Relaxed structures from a DFT study of HCl adsorbed on amorphous SiO2 with 4.1 F per nm²

They can include metastable forms and reference structures, such as a clean host or a free molecule. Learned potentials proposed many of the starting structures, and made any amorphous part.

A slab (ClF6H7O54Si29), relaxed in r2SCAN+rVV10 with the first 34 atoms held:
97
Lattice="12.0481 0 0 -0.1842 12.0409 0 0 0 27" pbc="T T F"
H 6.495 8.504 5
H 1.397 2.37 5.221
H 5.891 4.253 5.189
H 11.44 11.547 5.236
O 0.269 11.591 5.618
O 0.771 2.226 5.933
O 8.161 3.645 6.092
H 10.633 4.226 6.212
Si 6.606 3.958 6.436
Si 6.571 8.685 6.449
Si 0.771 0.764 6.654
O 7.192 10.182 6.744
H 2.94 4.14 6.884
Si 9.444 3.98 7.027
O 5.941 2.668 7.147
O 7.549 7.546 7.092
O 5.076 8.57 7.086
O 2.237 0.405 7.21
O 6.488 5.182 7.481
O 9.145 0.083 7.704
O 11.695 0.874 7.784
O 9.067 5.368 7.81
O 3.884 10.753 7.875
O 9.703 2.679 7.951
Si 7.654 6.183 7.968
Si 7.948 10.878 8
Si 3.326 0.06 8.346
Si 10.2 1.178 8.301
Si 4.285 9.267 8.312
O 8.806 9.659 8.647
O 2.967 8.441 8.835
O 6.863 11.426 9.101
O 5.329 9.28 9.562
O 2.308 11.819 9.685
Si 3.014 4.298 8.329
O 3.01 5.893 8.463
O 4.47 1.164 8.659
Si 5.359 2.516 8.661
O 4.384 3.749 8.987
O 1.806 3.592 9.148
O 7.31 6.455 9.52
Si 2.848 7.023 9.575
O 6.54 2.619 9.779
O 10.349 1.099 9.902
Si 9.182 9.482 10.223
O 1.405 6.79 10.283
O 10.659 10.026 10.502
O 11.74 3.282 10.552
O 4.128 7.036 10.581
O 9.05 3.187 10.745
Si 1.31 3.315 10.668
O 9.007 7.965 10.738
Si 7.102 11.497 10.709
Si 10.461 2.372 10.909
Si 4.971 8.395 10.921
Si 7.617 2.446 10.971
Si 7.664 7.083 10.956
Si 2.002 0.29 11.134
O 7.961 0.871 11.055
O 8.143 10.348 11.099
O 1.965 1.922 11.212
O 0.314 11.821 11.35
O 6.407 7.949 11.523
O 1.715 4.578 11.634
Si 1.184 6.118 11.749
O 5.848 11.363 11.729
Si 11.407 10.617 11.806
O 4.002 9.26 11.879
O 7.994 5.927 12.03
O 0.225 9.365 12.349
O 2.741 11.61 12.256
O 10.714 1.841 12.402
O 11.716 6.097 12.357
O 7.115 2.817 12.469
O 1.922 7.196 12.726
O 10.355 11.267 12.874
Si 3.357 10.28 12.961
Cl 4.407 4.684 13.413
Si 1.133 8.485 13.362
Si 5.895 11.388 13.372
Si 10.264 0.721 13.462
Si 8.561 5.666 13.501
F 9.204 4.229 13.567
Si 7.373 1.927 13.811
O 6.188 0.845 13.93
O 8.742 1.068 13.865
Si 11.311 6.489 13.897
O 9.711 6.706 13.938
O 2.271 9.5 13.885
F 7.119 10.526 13.852
O 4.542 10.751 13.94
H 5.42 4.92 14.165
O 0.065 7.811 14.392
F 7.382 5.739 14.535
F 11.147 0.868 14.751
F 11.693 5.295 14.843
F 7.277 2.895 15.039

A slab (ClF6H7O54Si29), relaxed in r2SCAN+rVV10 with the first 34 atoms held:
97
Lattice="12.0481 0 0 -0.1842 12.0409 0 0 0 27" pbc="T T F"
H 6.495 8.504 5
H 1.397 2.37 5.221
H 5.891 4.253 5.189
H 11.44 11.547 5.236
O 0.269 11.591 5.618
O 0.771 2.226 5.933
O 8.161 3.645 6.092
H 10.633 4.226 6.212
Si 6.606 3.958 6.436
Si 6.571 8.685 6.449
Si 0.771 0.764 6.654
O 7.192 10.182 6.744
H 2.94 4.14 6.884
Si 9.444 3.98 7.027
O 5.941 2.668 7.147
O 7.549 7.546 7.092
O 5.076 8.57 7.086
O 2.237 0.405 7.21
O 6.488 5.182 7.481
O 9.145 0.083 7.704
O 11.695 0.874 7.784
O 9.067 5.368 7.81
O 3.884 10.753 7.875
O 9.703 2.679 7.951
Si 7.654 6.183 7.968
Si 7.948 10.878 8
Si 3.326 0.06 8.346
Si 10.2 1.178 8.301
Si 4.285 9.267 8.312
O 8.806 9.659 8.647
O 2.967 8.441 8.835
O 6.863 11.426 9.101
O 5.329 9.28 9.562
O 2.308 11.819 9.685
Si 3.012 4.29 8.329
O 3.004 5.887 8.476
O 4.469 1.165 8.657
Si 5.362 2.515 8.664
O 4.385 3.751 8.987
O 1.803 3.578 9.139
O 7.307 6.451 9.522
Si 2.828 7.026 9.572
O 6.535 2.617 9.789
O 10.345 1.093 9.901
Si 9.18 9.477 10.223
O 1.386 6.807 10.278
O 11.73 3.274 10.537
O 10.659 10.018 10.499
O 4.117 7.039 10.588
O 9.045 3.183 10.745
Si 1.298 3.31 10.659
O 9.004 7.96 10.734
Si 7.103 11.495 10.71
Si 10.453 2.365 10.908
Si 4.973 8.409 10.924
Si 7.616 2.44 10.982
Si 7.666 7.074 10.962
Si 1.997 0.29 11.133
O 7.965 0.865 11.052
O 8.14 10.341 11.099
O 1.956 1.922 11.21
O 0.311 11.817 11.34
O 6.398 7.939 11.519
O 1.686 4.586 11.609
Si 1.156 6.121 11.74
O 5.848 11.359 11.73
Si 11.41 10.61 11.801
H 4.438 5.661 11.921
O 3.994 9.263 11.874
O 7.993 5.93 12.043
O 11.692 6.113 12.345
O 0.237 9.361 12.336
O 2.734 11.61 12.258
O 10.714 1.835 12.399
O 7.129 2.794 12.485
O 1.916 7.185 12.718
Cl 4.693 4.886 12.921
O 10.364 11.257 12.873
Si 3.351 10.283 12.964
Si 1.133 8.479 13.359
Si 5.899 11.38 13.375
Si 10.275 0.711 13.463
Si 8.534 5.678 13.53
F 9.184 4.242 13.589
Si 7.39 1.912 13.83
F 7.115 10.503 13.846
O 6.201 0.831 13.942
O 8.755 1.045 13.872
Si 11.293 6.495 13.892
O 9.7 6.718 13.942
O 2.272 9.492 13.883
O 4.54 10.749 13.938
O 0.06 7.812 14.386
F 7.381 5.777 14.574
F 11.172 0.861 14.742
F 11.69 5.295 14.824
F 7.304 2.868 15.063

A slab (ClF6H7O54Si29), relaxed in r2SCAN+rVV10 with the first 34 atoms held:
97
Lattice="12.0481 0 0 -0.1842 12.0409 0 0 0 27" pbc="T T F"
H 6.495 8.504 5
H 1.397 2.37 5.221
H 5.891 4.253 5.189
H 11.44 11.547 5.236
O 0.269 11.591 5.618
O 0.771 2.226 5.933
O 8.161 3.645 6.092
H 10.633 4.226 6.212
Si 6.606 3.958 6.436
Si 6.571 8.685 6.449
Si 0.771 0.764 6.654
O 7.192 10.182 6.744
H 2.94 4.14 6.884
Si 9.444 3.98 7.027
O 5.941 2.668 7.147
O 7.549 7.546 7.092
O 5.076 8.57 7.086
O 2.237 0.405 7.21
O 6.488 5.182 7.481
O 9.145 0.083 7.704
O 11.695 0.874 7.784
O 9.067 5.368 7.81
O 3.884 10.753 7.875
O 9.703 2.679 7.951
Si 7.654 6.183 7.968
Si 7.948 10.878 8
Si 3.326 0.06 8.346
Si 10.2 1.178 8.301
Si 4.285 9.267 8.312
O 8.806 9.659 8.647
O 2.967 8.441 8.835
O 6.863 11.426 9.101
O 5.329 9.28 9.562
O 2.308 11.819 9.685
Si 3.019 4.298 8.328
O 3.022 5.894 8.457
O 4.47 1.164 8.659
Si 5.363 2.513 8.662
O 4.383 3.744 8.991
O 1.805 3.601 9.15
O 7.31 6.454 9.519
Si 2.852 7.021 9.569
O 6.541 2.618 9.781
O 10.359 1.105 9.902
Si 9.18 9.479 10.223
O 1.402 6.776 10.265
O 10.658 10.026 10.5
O 11.742 3.291 10.563
O 4.125 7.035 10.583
O 9.051 3.189 10.747
Si 1.309 3.312 10.666
O 9.007 7.962 10.736
Si 7.104 11.498 10.709
Si 10.461 2.374 10.913
Si 4.973 8.394 10.922
O 7.972 0.869 11.045
Si 7.62 2.444 10.975
Si 7.665 7.078 10.959
Si 2.002 0.287 11.135
O 8.141 10.345 11.1
O 1.97 1.924 11.213
O 0.313 11.823 11.346
O 6.408 7.95 11.52
O 1.732 4.578 11.64
Si 1.175 6.122 11.735
O 5.85 11.372 11.731
Si 11.407 10.617 11.802
O 4.002 9.262 11.875
O 7.993 5.924 12.032
O 11.71 6.092 12.338
O 0.23 9.366 12.34
O 2.74 11.609 12.257
O 10.719 1.84 12.403
O 7.115 2.806 12.47
H 3.565 4.524 12.731
O 1.921 7.194 12.709
O 10.359 11.265 12.873
Si 3.359 10.278 12.962
Cl 4.609 4.847 13.408
Si 1.133 8.483 13.356
Si 5.897 11.392 13.375
Si 10.263 0.718 13.463
Si 8.541 5.669 13.513
F 9.188 4.231 13.575
Si 7.374 1.928 13.82
O 6.187 0.846 13.939
O 8.74 1.059 13.856
Si 11.304 6.482 13.882
O 9.71 6.703 13.929
O 2.272 9.494 13.881
F 7.119 10.525 13.851
O 4.543 10.752 13.939
O 0.065 7.802 14.377
F 7.379 5.765 14.549
F 11.147 0.865 14.751
F 11.701 5.283 14.816
F 7.301 2.886 15.053

A slab (ClF6H7O54Si29), relaxed in r2SCAN+rVV10 with the first 34 atoms held:
97
Lattice="12.0481 0 0 -0.1842 12.0409 0 0 0 27" pbc="T T F"
H 6.495 8.504 5
H 1.397 2.37 5.221
H 5.891 4.253 5.189
H 11.44 11.547 5.236
O 0.269 11.591 5.618
O 0.771 2.226 5.933
O 8.161 3.645 6.092
H 10.633 4.226 6.212
Si 6.606 3.958 6.436
Si 6.571 8.685 6.449
Si 0.771 0.764 6.654
O 7.192 10.182 6.744
H 2.94 4.14 6.884
Si 9.444 3.98 7.027
O 5.941 2.668 7.147
O 7.549 7.546 7.092
O 5.076 8.57 7.086
O 2.237 0.405 7.21
O 6.488 5.182 7.481
O 9.145 0.083 7.704
O 11.695 0.874 7.784
O 9.067 5.368 7.81
O 3.884 10.753 7.875
O 9.703 2.679 7.951
Si 7.654 6.183 7.968
Si 7.948 10.878 8
Si 3.326 0.06 8.346
Si 10.2 1.178 8.301
Si 4.285 9.267 8.312
O 8.806 9.659 8.647
O 2.967 8.441 8.835
O 6.863 11.426 9.101
O 5.329 9.28 9.562
O 2.308 11.819 9.685
Si 3.016 4.298 8.328
O 3.023 5.894 8.459
O 4.471 1.163 8.659
Si 5.359 2.514 8.66
O 4.383 3.746 8.988
O 1.805 3.596 9.145
O 7.316 6.451 9.523
Si 2.851 7.021 9.571
O 6.54 2.62 9.779
O 10.348 1.102 9.902
Si 9.182 9.481 10.222
O 1.401 6.782 10.264
O 11.739 3.286 10.549
O 10.659 10.029 10.496
O 4.126 7.037 10.584
Si 1.31 3.318 10.665
O 9.01 7.964 10.741
Si 7.102 11.497 10.709
O 9.047 3.188 10.751
Si 10.461 2.375 10.909
Si 4.968 8.398 10.924
Si 7.615 2.446 10.973
Si 7.663 7.087 10.959
Si 2.002 0.291 11.133
O 7.96 0.871 11.056
O 8.146 10.349 11.099
O 1.964 1.924 11.208
O 0.314 11.822 11.347
O 6.41 7.962 11.515
O 1.718 4.58 11.63
Si 1.179 6.117 11.732
O 5.85 11.363 11.731
Si 11.404 10.62 11.801
O 3.993 9.273 11.865
O 7.978 5.938 12.048
O 11.715 6.094 12.346
O 0.214 9.367 12.347
O 2.74 11.618 12.259
O 10.721 1.843 12.401
O 7.099 2.819 12.468
O 1.912 7.207 12.699
O 10.353 11.269 12.869
Si 3.356 10.283 12.959
Si 1.13 8.491 13.355
Si 5.895 11.387 13.374
Si 10.264 0.723 13.458
F 9.229 4.221 13.532
Si 8.58 5.656 13.499
Si 7.372 1.927 13.81
O 6.187 0.845 13.932
O 8.74 1.068 13.85
Si 11.323 6.482 13.89
O 9.725 6.7 13.933
O 2.266 9.505 13.878
F 7.119 10.526 13.857
O 4.541 10.751 13.939
Cl 4.392 6.489 14.113
O 0.074 7.805 14.388
F 7.443 5.704 14.581
H 5.495 6.158 14.678
F 11.142 0.867 14.751
F 11.71 5.286 14.831
F 7.295 2.889 15.042
